Relaxed crystal structures

Li4BaAs2 (R-3m), relaxed in r2SCAN:
{"group": "R-3m", "cell": {"a": 4.472, "c": 25.074}, "sites": [["Li", "6c", 0, 0, 0.1383], ["Li", "6c", 0, 0, 0.4343], ["Ba", "3a", 0, 0, 0], ["As", "6c", 0, 0, 0.2428]]}

LiBaAsP6 (R3), relaxed in r2SCAN:
{"group": "R3", "cell": {"a": 7.496, "c": 16.847}, "sites": [["Ba", "3a", 0, 0, 0.7963], ["Li", "3a", 0, 0, 0.4391], ["As", "3a", 0, 0, 0.1743], ["P", "9b", 0.2178, 0.9229, 0.1032], ["P", "9b", 0.1429, 0.949, -0.0166]]}

LiBaAs3P4 (P-1), relaxed in r2SCAN:
{"group": "P-1", "cell": {"a": 10.723, "b": 6.966, "c": 6.883, "alpha": 79.37, "beta": 77.39, "gamma": 75.64}, "sites": [["Ba", "2i", 0.3366, 0.3229, -0.0801], ["Li", "2i", 0.9401, 1.0388, 0.7487], ["P", "2i", 0.3963, 0.7926, -0.1463], ["P", "2i", 0.1481, 0.1743, 0.6927], ["P", "2i", 0.1001, 0.6931, 0.806], ["P", "2i", 0.1853, 0.9027, -0.0957], ["As", "2i", 0.4283, -0.2299, 0.5195], ["As", "2i", 0.2553, 0.0465, 0.4076], ["As", "2i", 0.2188, 0.6877, 0.4877]]}

Ba3As6P8 (C2/m), relaxed in r2SCAN:
{"group": "C2/m", "cell": {"a": 23.255, "b": 7.013, "c": 6.344, "beta": 105.32}, "sites": [["Ba", "2a", 0, 0, 0], ["Ba", "4i", 0.3263, 0, 0.4681], ["As", "4i", 0.2222, 0, 0.9604], ["As", "8j", 0.1415, 0.1879, 0.0503], ["P", "4i", 0.0948, 0, 0.5386], ["P", "4i", 0.1925, 0, 0.5919], ["P", "8j", 0.0782, 0.2478, 0.7207]]}

LiBaAsP6 (P-1), relaxed in r2SCAN:
{"group": "P-1", "cell": {"a": 10.24, "b": 6.972, "c": 6.638, "alpha": 84.57, "beta": 74.14, "gamma": 77.7}, "sites": [["Ba", "2i", 0.2986, 0.3374, 0.9739], ["Li", "2i", 0.9349, 0.0409, 0.7343], ["As", "2i", 0.4133, 0.7741, 0.8141], ["P", "2i", 0.162, 0.1469, 0.671], ["P", "2i", 0.0929, 0.6873, 0.7691], ["P", "2i", 0.18, 0.896, 0.8912], ["P", "2i", 0.4302, 0.745, 0.4684], ["P", "2i", 0.2751, -0.0052, 0.3919], ["P", "2i", 0.2267, 0.6803, 0.4532]]}

BaTlAsP6 (P21/m), relaxed in r2SCAN:
{"group": "P2_1/m", "cell": {"a": 6.311, "b": 6.917, "c": 11.537, "beta": 97.96}, "sites": [["Ba", "2e", 0.1469, 0.25, 0.1563], ["Tl", "2e", 0.2303, 0.25, 0.4918], ["As", "2e", 0.7919, 0.25, 0.9005], ["P", "2e", 0.4478, 0.25, 0.9368], ["P", "2e", 0.7067, 0.25, 0.6978], ["P", "4f", 0.2611, 0.0845, 0.7912], ["P", "4f", 0.4836, 0.0091, 0.672]]}

LiBaAsP6 (P21/m), relaxed in r2SCAN:
{"group": "P2_1/m", "cell": {"a": 10.309, "b": 6.949, "c": 6.332, "beta": 103.33}, "sites": [["Ba", "2e", 0.3157, 0.25, 0.5378], ["Li", "2e", 0.047, 0.75, 0.1777], ["As", "2e", 0.3912, 0.75, 0.646], ["P", "4f", 0.1303, 0.9902, 0.798], ["P", "2e", 0.1606, 0.75, 0.5966], ["P", "4f", 0.2673, 0.9205, 0.095], ["P", "2e", 0.4322, 0.75, 1.0128]]}
